Relaxed structures from a DFT study of a vacancy of Hf beside a vacancy of S in free-standing monolayer 1T-HfS2

They can include metastable forms and reference structures, such as a clean host or a free molecule. Learned potentials proposed many of the starting structures, and made any amorphous part.

A slab (Hf35S71, charge +2), relaxed in r2SCAN+rVV10:
106
Lattice="21.7999 0 0 -10.8999 18.8793 0 0 0 19" pbc="T T F"
S 19.879 1.084 7.846
S 1.857 1.074 7.911
S 16.107 1.157 7.924
S 0 4.159 7.93
S 3.858 4.301 7.914
S 17.921 4.328 7.864
S 5.542 1.067 8.09
S -1.835 7.367 8.068
S 1.854 7.367 8.083
S 0.018 10.512 8.149
S -7.274 16.701 8.084
S 10.949 16.791 8.051
S 9.075 1.054 8.25
S 12.659 1.068 8.22
S 7.323 4.217 8.209
S 14.418 4.243 8.164
S 12.677 7.339 8.248
S 5.509 7.37 8.184
S 16.29 7.361 8.159
S 10.903 10.444 8.25
S 14.519 10.447 8.202
S -3.636 10.489 8.168
S 3.673 10.511 8.187
S 7.306 10.5 8.237
S 12.726 13.527 8.152
S -5.432 13.612 8.174
S -1.795 13.645 8.2
S 1.84 13.648 8.2
S 5.501 13.649 8.21
S 9.144 13.554 8.153
S -3.614 16.784 8.196
S 0.003 16.789 8.23
S 3.641 16.782 8.18
S 7.404 16.774 8.173
S 10.871 4.211 8.259
S 9.097 7.344 8.268
Hf 2.06 3.207 9.02
Hf 19.711 3.216 8.965
Hf 17.976 0.219 9.058
Hf 3.576 0.086 9.27
Hf 0.004 6.242 9.44
Hf 16.217 3.226 9.527
Hf -3.637 6.35 9.521
Hf 9.166 15.543 9.492
Hf -8.982 15.58 9.525
Hf 5.518 3.145 9.58
Hf 3.645 6.339 9.556
Hf -5.431 9.437 9.612
Hf -1.787 9.434 9.556
Hf 1.817 9.438 9.563
Hf 5.456 9.443 9.635
Hf -7.204 12.531 9.602
Hf -3.606 12.581 9.613
Hf 0.016 12.583 9.636
Hf 3.647 12.606 9.626
Hf -5.428 15.746 9.589
Hf 1.829 15.726 9.641
Hf 5.491 15.786 9.605
Hf 3.568 18.87 9.613
Hf 9.083 3.139 9.697
Hf 12.663 3.151 9.682
Hf 7.271 6.298 9.686
Hf 10.883 6.289 9.733
Hf 14.503 6.322 9.657
Hf 9.086 9.419 9.717
Hf 12.725 9.409 9.697
Hf 10.95 12.493 9.692
Hf 7.25 12.558 9.678
Hf -1.807 15.722 9.658
Hf -3.668 18.854 9.663
Hf -0.036 18.872 9.672
S 10.702 17.945 9.768
S 18.243 2.096 10.685
S -1.826 5.052 10.741
S 3.488 2.12 10.781
S 1.805 5.071 10.771
S 0.009 8.297 10.947
S -9.303 17.779 10.863
S -5.613 17.871 10.949
S 5.6 17.981 10.86
S 14.573 2.112 11.03
S 5.395 5.218 11.022
S 16.39 5.224 10.991
S -3.596 8.35 11.009
S 3.615 8.364 11.026
S -1.799 11.499 11.038
S 1.839 11.514 11.041
S -7.261 14.667 11.028
S 10.939 14.689 11.009
S 7.37 14.763 11.025
S 7.204 2.092 11.085
S 10.89 2.088 11.133
S 9.059 5.236 11.143
S 12.73 5.241 11.125
S 7.242 8.393 11.118
S 14.57 8.386 11.101
S -5.424 11.523 11.062
S 12.766 11.534 11.104
S 5.459 11.552 11.091
S 9.096 11.553 11.116
S -3.655 14.679 11.055
S 0.021 14.675 11.08
S 3.7 14.722 11.054
S -1.849 17.82 11.101
S 1.843 17.835 11.082
S 10.909 8.394 11.154

A slab (Hf35S71, charge +2), relaxed in r2SCAN+rVV10:
106
Lattice="21.7999 0 0 -10.8999 18.8793 0 0 0 19" pbc="T T F"
S 10.896 16.621 7.756
S 9.049 13.56 8.087
S 12.749 13.558 8.082
S -7.118 16.875 8.074
S 7.118 16.879 8.084
S 5.564 1.136 8.227
S 16.242 1.135 8.238
S -5.421 13.59 8.201
S -1.802 13.573 8.235
S 1.805 13.574 8.237
S 5.422 13.592 8.205
S -3.575 16.784 8.199
S 0.002 16.771 8.224
S 3.578 16.784 8.204
S 9.12 1.087 8.253
S 12.684 1.088 8.255
S 3.7 4.158 8.308
S 7.302 4.232 8.334
S 10.902 4.239 8.316
S 14.503 4.23 8.342
S 18.103 4.155 8.321
S 5.447 7.307 8.349
S 9.089 7.362 8.333
S 12.712 7.361 8.334
S -3.62 10.413 8.299
S 0 10.394 8.299
S 3.621 10.415 8.3
S 7.258 10.471 8.285
S 10.9 10.488 8.261
S 14.542 10.469 8.283
S -1.806 7.215 8.379
S 1.805 7.216 8.376
S 16.354 7.306 8.353
S -0.003 3.856 8.574
S 1.566 0.701 8.968
S 20.24 0.701 8.988
Hf 9.152 15.811 9.199
Hf 12.646 15.811 9.193
Hf 10.901 12.655 9.59
Hf -5.436 15.685 9.583
Hf -1.804 15.681 9.639
Hf 1.805 15.681 9.642
Hf 5.437 15.685 9.59
Hf -6.974 18.851 9.629
Hf 6.977 18.85 9.644
Hf 2.109 3.167 9.747
Hf -1.812 9.397 9.749
Hf 1.813 9.397 9.748
Hf 5.483 9.47 9.748
Hf 9.091 9.492 9.737
Hf 12.709 9.492 9.737
Hf 16.317 9.471 9.748
Hf 0 12.542 9.696
Hf -7.284 12.647 9.667
Hf -3.626 12.555 9.682
Hf 3.627 12.555 9.684
Hf 7.284 12.646 9.673
Hf -3.516 18.84 9.652
Hf 3.518 18.841 9.656
Hf 0.001 18.852 9.676
Hf 5.604 3.149 9.822
Hf 16.198 3.148 9.834
Hf 9.132 3.173 9.753
Hf 12.67 3.173 9.757
Hf 19.693 3.168 9.765
Hf 0.001 6.204 9.812
Hf 3.696 6.334 9.83
Hf 7.308 6.327 9.795
Hf 10.9 6.348 9.785
Hf 14.492 6.327 9.799
Hf 18.104 6.335 9.836
S -9.23 18.203 10.573
S 9.232 18.199 10.589
S 10.902 14.928 10.816
S -7.378 14.821 10.92
S 7.379 14.819 10.927
S -1.816 11.504 11.143
S 1.817 11.503 11.144
S -5.468 11.576 11.129
S 5.468 11.574 11.132
S 9.119 11.646 11.098
S 12.684 11.648 11.096
S -3.642 14.675 11.072
S 0 14.651 11.101
S 3.641 14.674 11.076
S -5.377 17.77 11.11
S -1.795 17.782 11.115
S 1.795 17.782 11.117
S 5.375 17.768 11.119
S 3.768 2.048 11.196
S 7.345 2.036 11.182
S 14.454 2.035 11.189
S 18.032 2.048 11.211
S 10.899 2.057 11.169
S -1.861 5.107 11.244
S 1.863 5.102 11.236
S 5.494 5.239 11.231
S 9.104 5.247 11.215
S 12.695 5.247 11.218
S 16.306 5.242 11.238
S 0.001 8.292 11.202
S -3.638 8.382 11.219
S 3.639 8.378 11.217
S 7.286 8.434 11.199
S 10.9 8.449 11.192
S 14.514 8.437 11.2

A slab (Hf35S71, charge +2), relaxed in r2SCAN+rVV10:
106
Lattice="21.7999 0 0 -10.8999 18.8793 0 0 0 19" pbc="T T F"
S 19.793 1.22 7.569
S 16.19 1.098 7.91
S 17.997 4.358 7.914
S 7.22 16.586 7.92
S 3.56 16.753 8.091
S 12.667 1.075 8.19
S 14.471 4.256 8.159
S -1.76 7.317 8.229
S 16.319 7.405 8.233
S 5.422 13.535 8.158
S 9.102 13.514 8.17
S 1.777 13.598 8.203
S -0.047 16.79 8.237
S 9.073 1.089 8.326
S 10.889 4.235 8.303
S 1.872 7.251 8.339
S 12.7 7.388 8.302
S 3.631 10.416 8.269
S 7.269 10.424 8.279
S -3.649 10.511 8.277
S 0 10.455 8.254
S 10.906 10.513 8.331
S 14.501 10.575 8.321
S -1.853 13.641 8.273
S -5.5 13.701 8.335
S -3.672 16.83 8.34
S 5.468 1.131 8.449
S 0.259 3.95 8.417
S 7.29 4.219 8.423
S 5.466 7.292 8.376
S 9.091 7.35 8.359
S 12.677 13.802 8.356
S -7.332 16.942 8.44
S 3.718 4.146 8.47
S 10.653 17.145 8.59
Hf 18.219 0.031 8.952
Hf 19.751 3.144 9.004
Hf 16.284 3.131 9.456
Hf 8.918 15.549 9.52
Hf 5.403 15.74 9.47
Hf 3.674 18.852 9.518
S 1.359 0.774 9.595
Hf 18.155 6.309 9.628
Hf 7.2 12.527 9.643
Hf 3.599 12.575 9.63
Hf 1.802 15.716 9.614
Hf 12.729 3.146 9.658
Hf -0.021 6.233 9.699
Hf 14.541 6.315 9.683
Hf -1.823 9.431 9.676
Hf 1.796 9.417 9.7
Hf 5.451 9.443 9.746
Hf -5.463 9.462 9.708
Hf -3.644 12.599 9.729
Hf -0.014 12.573 9.681
Hf -1.811 15.727 9.712
Hf 0.058 18.876 9.684
Hf 7.379 0.013 9.799
Hf 9.159 3.174 9.8
Hf 10.941 6.317 9.778
Hf 9.103 9.448 9.778
Hf 12.718 9.468 9.761
Hf -7.29 12.633 9.781
Hf 10.878 12.6 9.774
Hf -5.454 15.756 9.772
Hf 12.652 15.799 9.825
Hf 7.33 6.322 9.852
Hf 3.697 6.363 9.861
Hf 3.863 0.047 9.965
Hf 5.607 3.189 9.98
Hf 2.094 3.255 9.975
S 9.501 17.903 10.206
S 18.322 1.97 10.63
S 5.636 17.895 10.752
S -1.882 5.012 10.867
S 14.635 2.063 10.983
S 16.383 5.148 11.002
S 3.652 14.703 11.008
S 7.179 14.715 11.023
S 1.901 17.824 11.039
S 12.776 5.224 11.14
S -0.022 8.314 11.123
S -3.636 8.354 11.098
S -1.82 11.514 11.128
S 1.806 11.526 11.108
S 5.42 11.566 11.126
S 0.021 14.677 11.105
S 10.772 14.751 11.134
S 10.995 2.081 11.158
S 9.153 5.26 11.249
S 3.616 8.431 11.223
S 7.273 8.447 11.226
S 10.921 8.419 11.212
S 14.554 8.388 11.154
S -5.472 11.572 11.169
S 9.033 11.587 11.157
S 12.697 11.585 11.198
S -3.639 14.697 11.173
S -7.351 14.796 11.232
S -1.749 17.815 11.179
S -9.174 18.271 11.159
S 7.403 2.082 11.301
S 1.806 5.247 11.31
S 5.505 5.32 11.32
S -5.362 17.815 11.324
S 3.807 2.174 11.431

A slab (Hf35S71), relaxed in r2SCAN+rVV10:
106
Lattice="21.7999 0 0 -10.8999 18.8793 0 0 0 19" pbc="T T F"
S 19.82 1.176 7.535
S 17.964 4.343 7.802
S 16.23 1.063 7.905
S 0.112 4.16 7.996
S 7.286 16.59 7.984
S 3.833 4.244 8.072
S 14.474 4.225 8.091
S 1.87 7.338 8.127
S -1.815 7.374 8.072
S 16.307 7.389 8.134
S -0.001 10.5 8.147
S 3.599 16.745 8.095
S 9.068 1.043 8.249
S 12.688 1.043 8.151
S 7.302 4.195 8.247
S 10.89 4.206 8.206
S 5.49 7.338 8.207
S 9.096 7.349 8.249
S 12.697 7.365 8.215
S -3.659 10.526 8.188
S 3.652 10.468 8.173
S 7.29 10.467 8.218
S 14.503 10.536 8.244
S 1.798 13.622 8.165
S 5.462 13.568 8.157
S 9.125 13.567 8.212
S -1.847 13.65 8.224
S -0.037 16.77 8.2
S 5.426 1.018 8.332
S 10.904 10.509 8.281
S -5.489 13.695 8.298
S -3.693 16.775 8.293
S 1.755 1.029 8.416
S 12.679 13.775 8.407
S -7.4 16.784 8.447
S 10.738 17.148 8.718
Hf 19.764 3.188 8.857
Hf 18.273 0.038 8.985
Hf 2.069 3.208 9.299
Hf 16.296 3.119 9.407
Hf 0 6.246 9.48
Hf -3.639 6.333 9.501
Hf 5.447 15.751 9.504
Hf 3.672 18.844 9.51
Hf 12.713 3.125 9.583
Hf 3.665 6.334 9.639
Hf 14.538 6.3 9.595
Hf -1.818 9.441 9.56
Hf 1.799 9.431 9.569
Hf 5.453 9.431 9.637
Hf -5.464 9.473 9.619
Hf -0.02 12.587 9.623
Hf 3.617 12.587 9.59
Hf 8.996 15.574 9.626
Hf 1.808 15.725 9.6
Hf -0.002 18.863 9.627
Hf 5.534 3.109 9.701
Hf 9.114 3.128 9.67
Hf 7.292 6.288 9.69
Hf 10.915 6.29 9.673
Hf 9.102 9.437 9.704
Hf 12.721 9.447 9.685
Hf 7.235 12.531 9.651
Hf -7.298 12.643 9.706
Hf -3.662 12.608 9.675
Hf -1.837 15.739 9.687
Hf -3.676 18.862 9.72
Hf 10.93 12.598 9.76
Hf -5.495 15.787 9.805
Hf 3.468 0.041 9.861
Hf -9.098 15.865 10.101
S 9.574 17.957 10.29
S 18.36 2.037 10.571
S -1.841 5.025 10.705
S 5.648 17.916 10.77
S 14.63 2.081 10.94
S 1.784 5.168 10.919
S 16.403 5.162 10.913
S -3.614 8.337 10.995
S -0.013 8.317 10.965
S 1.813 11.51 11.028
S 3.656 14.697 10.998
S 1.891 17.834 11.008
S 10.958 2.088 11.077
S 3.586 2.27 11.092
S 9.11 5.239 11.115
S 12.762 5.214 11.051
S 5.445 5.272 11.091
S 3.608 8.392 11.057
S 7.251 8.396 11.109
S 10.914 8.376 11.127
S 14.563 8.357 11.072
S -5.444 11.512 11.105
S -1.807 11.496 11.05
S 5.42 11.535 11.072
S 9.035 11.526 11.13
S -3.613 14.666 11.147
S 0.025 14.67 11.068
S 7.186 14.706 11.063
S -1.768 17.827 11.112
S 7.307 2.114 11.15
S 12.724 11.514 11.162
S 10.752 14.65 11.228
S -5.401 17.856 11.216
S -7.223 14.631 11.278
S -8.9 17.805 11.465

A slab (Hf35S71), relaxed in r2SCAN+rVV10:
106
Lattice="21.7999 0 0 -10.8999 18.8793 0 0 0 19" pbc="T T F"
S 1.978 1.131 7.853
S 3.814 4.315 7.928
S 10.919 16.625 7.873
S 5.553 1.072 8.013
S -7.208 16.748 7.979
S 9.136 1.066 8.108
S 7.331 4.239 8.107
S -5.42 13.6 8.105
S -1.801 13.596 8.14
S 9.055 13.583 8.065
S 12.737 13.577 8.065
S -3.597 16.748 8.076
S 0.012 16.767 8.132
S 3.619 16.79 8.149
S 7.193 16.894 8.092
S 12.721 1.073 8.162
S 16.32 1.117 8.194
S 18.11 4.145 8.234
S 10.92 4.224 8.17
S 14.525 4.213 8.236
S -1.842 7.263 8.215
S 1.793 7.299 8.156
S 12.722 7.344 8.205
S 16.353 7.299 8.226
S 5.472 7.367 8.157
S 9.101 7.365 8.178
S -3.627 10.439 8.175
S -0.003 10.444 8.167
S 14.546 10.444 8.158
S 3.632 10.469 8.172
S 7.269 10.505 8.178
S 10.901 10.48 8.155
S 1.82 13.605 8.156
S 5.449 13.625 8.152
S -0.148 3.983 8.268
Hf 2.09 3.138 9.098
S 20.467 0.707 9.161
Hf 9.202 15.8 9.265
Hf -9.126 15.877 9.423
Hf -7.384 18.87 9.381
Hf 5.544 3.099 9.473
Hf 10.933 12.649 9.523
Hf -7.288 12.653 9.537
Hf -5.484 15.752 9.519
Hf -3.677 18.846 9.479
Hf 9.098 3.141 9.567
Hf 12.669 3.16 9.632
Hf 0.034 6.222 9.6
Hf 3.674 6.306 9.599
Hf 7.279 6.307 9.6
Hf 10.882 6.326 9.634
Hf -1.809 9.416 9.606
Hf 1.819 9.417 9.597
Hf 5.48 9.459 9.609
Hf 9.091 9.482 9.611
Hf 12.71 9.478 9.614
Hf 16.322 9.484 9.623
Hf -3.646 12.588 9.579
Hf -0.01 12.57 9.598
Hf 3.637 12.573 9.604
Hf 7.302 12.638 9.627
Hf -1.833 15.717 9.557
Hf 1.808 15.707 9.573
Hf 5.472 15.7 9.562
Hf -0.051 18.857 9.565
Hf 3.542 18.852 9.586
Hf 7.077 18.864 9.636
Hf 16.228 3.152 9.748
Hf 19.747 3.202 9.683
Hf 14.494 6.319 9.678
Hf 18.117 6.353 9.694
S 9.256 18.176 10.706
S 3.583 2.137 10.802
S -8.995 17.829 10.833
S 1.864 5.074 10.871
S -7.278 14.709 10.928
S 7.349 14.784 10.935
S 10.858 14.79 10.883
S -5.454 17.854 10.896
S 7.258 2.076 10.963
S 10.871 2.076 11.035
S 5.464 5.199 10.977
S 9.077 5.231 11.036
S 0.006 8.305 11.031
S 3.637 8.365 11.03
S 7.275 8.397 11.047
S -5.451 11.549 11.023
S -1.814 11.51 11.028
S 1.816 11.506 11.032
S 5.459 11.552 11.04
S 9.116 11.585 11.022
S 12.709 11.592 11.004
S -3.641 14.685 10.983
S -0.004 14.67 11.012
S 3.643 14.688 11.013
S -1.829 17.819 10.98
S 1.801 17.807 11.027
S 14.457 2.055 11.098
S 18.062 2.098 11.147
S -1.817 5.155 11.114
S 12.687 5.243 11.087
S 16.319 5.264 11.127
S -3.623 8.388 11.091
S 10.898 8.416 11.06
S 14.522 8.423 11.078
S 5.42 17.802 11.071

A slab (Hf35S71, charge +1, net moment 1 μB), relaxed in r2SCAN+rVV10:
106
Lattice="21.7999 0 0 -10.8999 18.8793 0 0 0 19" pbc="T T F"
S 19.808 1.148 7.677
S 17.94 4.336 7.894
S 16.163 1.101 7.975
S 0.079 4.152 8.039
S 3.841 4.251 8.093
S -1.816 7.368 8.139
S 14.453 4.222 8.206
S 1.873 7.345 8.187
S 16.301 7.373 8.218
S 0.016 10.502 8.227
S 7.341 16.664 8.153
S 3.62 16.758 8.222
S 5.478 1.027 8.326
S 9.077 1.041 8.347
S 12.682 1.048 8.276
S 7.318 4.198 8.322
S 10.889 4.201 8.322
S 5.504 7.345 8.283
S 9.102 7.341 8.346
S 12.692 7.346 8.311
S -3.642 10.508 8.253
S 3.67 10.483 8.265
S 7.302 10.476 8.313
S 10.907 10.472 8.346
S 14.513 10.492 8.299
S -1.818 13.646 8.299
S 1.825 13.629 8.268
S 5.485 13.601 8.269
S 9.136 13.561 8.272
S -5.456 13.658 8.32
S -3.649 16.779 8.344
S -0.013 16.775 8.307
S 1.74 1.015 8.354
S 12.705 13.68 8.377
S -7.324 16.747 8.366
S 10.88 16.851 8.353
Hf 19.743 3.196 8.949
Hf 18.098 0.136 9.045
Hf 2.067 3.205 9.284
Hf 16.263 3.179 9.543
Hf 0.005 6.242 9.533
Hf -3.63 6.341 9.574
Hf -1.801 9.436 9.632
Hf 1.812 9.429 9.647
Hf 5.464 15.757 9.634
Hf 3.508 0.048 9.698
Hf 5.531 3.116 9.74
Hf 12.694 3.133 9.722
Hf 3.664 6.333 9.686
Hf 14.526 6.314 9.699
Hf 5.462 9.432 9.724
Hf -5.447 9.461 9.687
Hf 7.255 12.536 9.748
Hf -7.263 12.603 9.727
Hf -3.637 12.593 9.73
Hf -0.001 12.579 9.712
Hf 3.637 12.587 9.696
Hf 9.074 15.564 9.669
Hf 1.817 15.715 9.707
Hf 3.618 18.847 9.654
Hf -0.018 18.861 9.743
Hf 9.105 3.129 9.776
Hf 7.289 6.286 9.778
Hf 10.907 6.287 9.788
Hf 9.103 9.425 9.798
Hf 12.729 9.433 9.769
Hf 10.946 12.554 9.792
Hf -1.824 15.723 9.766
Hf -5.467 15.765 9.79
Hf -3.673 18.853 9.795
Hf -9.065 15.776 9.941
S 10.168 17.882 10
S 18.334 2.037 10.672
S -1.833 5.024 10.779
S 1.791 5.123 10.941
S 5.647 17.953 10.877
S 16.41 5.184 11.023
S -0.001 8.3 11.032
S 14.621 2.093 11.065
S 3.557 2.206 11.054
S 5.427 5.246 11.148
S -3.602 8.336 11.07
S 3.614 8.372 11.128
S -1.8 11.489 11.124
S 1.829 11.504 11.118
S 3.683 14.704 11.112
S 7.27 14.727 11.136
S 1.878 17.826 11.136
S 7.268 2.1 11.218
S 10.936 2.084 11.197
S 9.095 5.235 11.218
S 12.76 5.225 11.169
S 7.253 8.39 11.2
S 10.922 8.382 11.223
S 14.574 8.366 11.161
S -5.435 11.512 11.158
S 5.445 11.535 11.168
S 9.073 11.535 11.206
S 12.748 11.522 11.21
S -7.242 14.644 11.243
S -3.627 14.662 11.192
S 0.029 14.663 11.163
S 10.84 14.656 11.228
S -5.49 17.847 11.208
S -1.798 17.817 11.204
S -8.991 17.804 11.323

A slab (Hf35S71, charge +1, net moment 1 μB), relaxed in r2SCAN+rVV10:
106
Lattice="21.7999 0 0 -10.8999 18.8793 0 0 0 19" pbc="T T F"
S 19.809 1.18 7.617
S 17.959 4.344 7.887
S 16.227 1.068 7.992
S 0.121 4.144 8.096
S -1.815 7.365 8.148
S 7.288 16.604 8.051
S 12.691 1.047 8.231
S 3.804 4.232 8.154
S 14.474 4.224 8.177
S 1.867 7.332 8.203
S 16.303 7.387 8.208
S -3.661 10.512 8.243
S -0.002 10.495 8.211
S 3.649 10.466 8.241
S 1.8 13.625 8.228
S 5.455 13.575 8.217
S 9.114 13.561 8.242
S 3.603 16.755 8.167
S 5.459 1.052 8.332
S 9.077 1.05 8.309
S 7.308 4.202 8.311
S 10.896 4.205 8.283
S 5.486 7.332 8.277
S 9.098 7.341 8.315
S 12.698 7.357 8.287
S 7.285 10.458 8.274
S 10.902 10.487 8.323
S 14.501 10.524 8.293
S -1.84 13.648 8.264
S -5.492 13.666 8.303
S -3.666 16.796 8.3
S -0.026 16.779 8.26
S 12.68 13.721 8.367
S -7.372 16.797 8.352
S 1.614 0.997 8.637
S 10.726 17.172 8.757
Hf 19.757 3.186 8.944
Hf 18.263 0.047 9.071
Hf 2.065 3.235 9.434
Hf 16.293 3.124 9.498
Hf -3.642 6.327 9.582
Hf -0.009 6.252 9.557
Hf -1.818 9.44 9.626
Hf 1.798 9.432 9.638
Hf 5.441 15.753 9.572
Hf 3.674 18.848 9.597
Hf 9.122 3.137 9.742
Hf 12.716 3.126 9.671
Hf 3.668 6.348 9.708
Hf 14.536 6.297 9.677
Hf 5.452 9.434 9.702
Hf 12.716 9.436 9.747
Hf -5.46 9.456 9.684
Hf 7.225 12.528 9.693
Hf -3.649 12.603 9.703
Hf -0.013 12.584 9.677
Hf 3.616 12.586 9.654
Hf 14.518 12.605 9.737
Hf 8.983 15.563 9.664
Hf -1.824 15.734 9.722
Hf 1.811 15.725 9.665
Hf -5.472 15.775 9.736
Hf 0.011 18.867 9.7
Hf 3.562 0.065 9.759
Hf 5.547 3.135 9.769
Hf 7.298 6.293 9.76
Hf 10.918 6.288 9.75
Hf 9.098 9.427 9.759
Hf 10.905 12.569 9.786
Hf -3.647 18.869 9.756
Hf -9.091 15.759 9.902
S 9.587 17.938 10.369
S 18.359 2.04 10.66
S -1.843 5.032 10.787
S 5.649 17.91 10.85
S 14.627 2.081 11.028
S 1.789 5.168 11.015
S 16.402 5.169 10.999
S -0.015 8.32 11.038
S 3.627 2.218 11.135
S 12.759 5.218 11.134
S -3.619 8.349 11.066
S 3.607 8.393 11.13
S 14.56 8.368 11.141
S -5.456 11.54 11.147
S -1.819 11.508 11.102
S 1.808 11.515 11.092
S 5.425 11.538 11.133
S 0.012 14.673 11.121
S 3.658 14.697 11.064
S 7.203 14.699 11.116
S 1.883 17.829 11.084
S 7.302 2.097 11.203
S 10.951 2.085 11.154
S 9.107 5.238 11.189
S 5.446 5.268 11.16
S 7.252 8.399 11.174
S 10.912 8.384 11.192
S 9.043 11.535 11.173
S 12.725 11.533 11.193
S -7.267 14.703 11.242
S -3.649 14.685 11.15
S 10.808 14.662 11.2
S -5.453 17.834 11.201
S -1.794 17.821 11.16
S -8.882 17.795 11.383

A slab (Hf35S71, charge +1, net moment 1 μB), relaxed in r2SCAN+rVV10:
106
Lattice="21.7999 0 0 -10.8999 18.8793 0 0 0 19" pbc="T T F"
S 19.865 1.134 7.735
S 17.954 4.325 7.879
S 16.24 1.067 8.01
S 0.064 4.156 8.013
S 3.836 4.269 8.024
S 1.859 7.347 8.13
S -1.831 7.366 8.1
S 7.33 16.628 8.084
S 1.78 1.045 8.247
S 5.496 1.049 8.222
S 12.697 1.049 8.211
S 7.321 4.21 8.24
S 10.898 4.209 8.248
S 14.471 4.224 8.162
S 5.496 7.349 8.213
S 16.299 7.381 8.178
S -3.664 10.509 8.2
S -0.003 10.5 8.159
S 3.655 10.479 8.192
S 7.294 10.472 8.241
S -1.837 13.648 8.217
S 1.809 13.633 8.19
S 5.469 13.594 8.195
S -3.664 16.786 8.243
S -0.018 16.781 8.221
S 3.619 16.764 8.154
S 9.085 1.05 8.259
S 9.104 7.349 8.276
S 12.696 7.359 8.261
S 10.904 10.496 8.304
S 14.498 10.515 8.261
S 9.125 13.596 8.252
S -5.493 13.655 8.26
S -7.407 16.726 8.301
S 12.678 13.725 8.37
Hf 19.746 3.198 8.97
Hf 18.242 0.061 9.147
S 10.723 17.374 9.077
Hf 2.072 3.22 9.226
Hf 16.283 3.133 9.506
Hf -0.003 6.251 9.492
Hf 3.549 0.069 9.574
Hf 12.707 3.131 9.649
Hf -3.644 6.336 9.551
Hf 3.658 6.343 9.624
Hf -1.813 9.44 9.576
Hf 1.8 9.435 9.581
Hf -5.458 9.454 9.649
Hf -0.011 12.584 9.63
Hf 3.621 12.589 9.615
Hf 1.812 15.727 9.633
Hf 5.443 15.758 9.567
Hf 3.663 18.855 9.595
Hf 5.539 3.135 9.659
Hf 9.114 3.136 9.692
Hf 7.289 6.294 9.701
Hf 10.91 6.288 9.719
Hf 14.53 6.298 9.655
Hf 5.45 9.434 9.653
Hf 9.095 9.427 9.731
Hf 12.715 9.431 9.725
Hf 7.233 12.531 9.667
Hf -3.646 12.599 9.656
Hf 14.526 12.59 9.699
Hf 8.988 15.575 9.709
Hf -1.821 15.733 9.674
Hf -5.461 15.776 9.683
Hf -3.656 18.869 9.697
Hf 0.003 18.87 9.664
Hf 10.913 12.562 9.781
Hf -9.048 15.732 9.961
S 9.415 17.924 10.626
S 18.321 2.083 10.699
S -1.831 5.055 10.768
S 1.8 5.134 10.889
S 5.617 17.901 10.877
S 14.605 2.087 11.024
S 3.573 2.206 10.971
S 16.398 5.19 10.984
S -0.009 8.318 10.98
S -3.612 8.355 11.03
S 1.81 11.512 11.044
S 3.657 14.694 11.039
S 7.27 2.103 11.13
S 10.931 2.087 11.119
S 5.43 5.249 11.076
S 9.09 5.235 11.142
S 12.749 5.222 11.11
S 3.606 8.383 11.064
S 7.243 8.392 11.13
S 14.563 8.373 11.114
S -5.445 11.537 11.111
S -1.814 11.507 11.054
S 5.425 11.538 11.095
S -3.649 14.687 11.102
S 0.009 14.671 11.08
S 7.203 14.696 11.122
S -1.806 17.821 11.11
S 1.866 17.825 11.061
S -5.484 17.855 11.103
S 10.906 8.382 11.165
S 9.04 11.529 11.154
S 12.737 11.525 11.175
S 10.826 14.646 11.214
S -7.226 14.681 11.236
S -8.902 17.848 11.265

A slab (Hf35S71, charge +2), relaxed in HSE06:
106
Lattice="21.8967 0 0 -10.9484 18.9631 0 0 0 19" pbc="T T F"
S 10.945 16.678 7.754
S 9.089 13.622 8.102
S 12.807 13.619 8.097
S -7.147 16.947 8.078
S 7.147 16.953 8.094
S 5.596 1.146 8.227
S 16.306 1.146 8.249
S -5.443 13.65 8.218
S 5.444 13.654 8.223
S 0.002 16.848 8.241
S -3.589 16.859 8.211
S 3.593 16.862 8.221
S 9.164 1.096 8.264
S 12.739 1.096 8.272
S 3.726 4.189 8.303
S 18.173 4.184 8.327
S 7.339 4.256 8.343
S 10.952 4.263 8.331
S 9.132 7.4 8.348
S -0.001 10.446 8.32
S -3.636 10.464 8.32
S 3.636 10.467 8.318
S 7.293 10.523 8.301
S 10.949 10.541 8.279
S 14.606 10.52 8.303
S -1.81 13.636 8.255
S 1.811 13.637 8.257
S 14.563 4.254 8.357
S -1.817 7.254 8.394
S 1.812 7.256 8.388
S 5.475 7.348 8.359
S 16.424 7.344 8.371
S 12.769 7.398 8.353
S -0.006 3.879 8.585
S 1.589 0.705 8.937
S 20.314 0.705 8.971
Hf 9.196 15.883 9.203
Hf 12.701 15.883 9.193
Hf 10.949 12.715 9.604
Hf -5.459 15.756 9.591
Hf 5.46 15.756 9.602
Hf -7.002 18.935 9.618
Hf 7.004 18.935 9.644
Hf 2.127 3.188 9.732
Hf -3.642 12.613 9.7
Hf 0 12.6 9.715
Hf 3.642 12.613 9.701
Hf -7.316 12.706 9.682
Hf 7.316 12.706 9.686
Hf -1.811 15.753 9.652
Hf 1.812 15.753 9.657
Hf -3.53 18.926 9.655
Hf 0.001 18.939 9.687
Hf 3.531 18.926 9.67
Hf 5.633 3.166 9.819
Hf 9.173 3.19 9.762
Hf 12.724 3.19 9.77
Hf 16.264 3.166 9.841
Hf 19.771 3.187 9.761
Hf 0.001 6.232 9.818
Hf 3.716 6.369 9.831
Hf 7.342 6.36 9.804
Hf 10.949 6.38 9.799
Hf 14.555 6.36 9.815
Hf 18.182 6.368 9.847
Hf -1.82 9.441 9.766
Hf 1.82 9.441 9.763
Hf 5.509 9.517 9.758
Hf 9.132 9.538 9.75
Hf 12.765 9.539 9.753
Hf 16.389 9.517 9.764
S -9.269 18.315 10.55
S 9.267 18.307 10.577
S 10.951 15.004 10.818
S -7.414 14.895 10.921
S 7.415 14.891 10.929
S -5.493 11.631 11.142
S 5.493 11.628 11.142
S 9.159 11.703 11.108
S 12.739 11.704 11.107
S -3.659 14.747 11.081
S -0.001 14.722 11.113
S 3.658 14.745 11.087
S -5.403 17.857 11.107
S -1.806 17.868 11.121
S 1.801 17.867 11.128
S 5.4 17.853 11.124
S 7.374 2.049 11.183
S 14.518 2.049 11.198
S 3.779 2.061 11.181
S 10.946 2.071 11.177
S 18.115 2.061 11.207
S -1.871 5.128 11.243
S 1.877 5.122 11.227
S 5.517 5.263 11.229
S 9.143 5.273 11.222
S 12.75 5.274 11.229
S 16.378 5.267 11.246
S 0.002 8.327 11.209
S -3.655 8.421 11.23
S 3.657 8.417 11.222
S 7.318 8.475 11.206
S 10.948 8.49 11.203
S 14.578 8.478 11.212
S -1.825 11.558 11.157
S 1.825 11.556 11.157
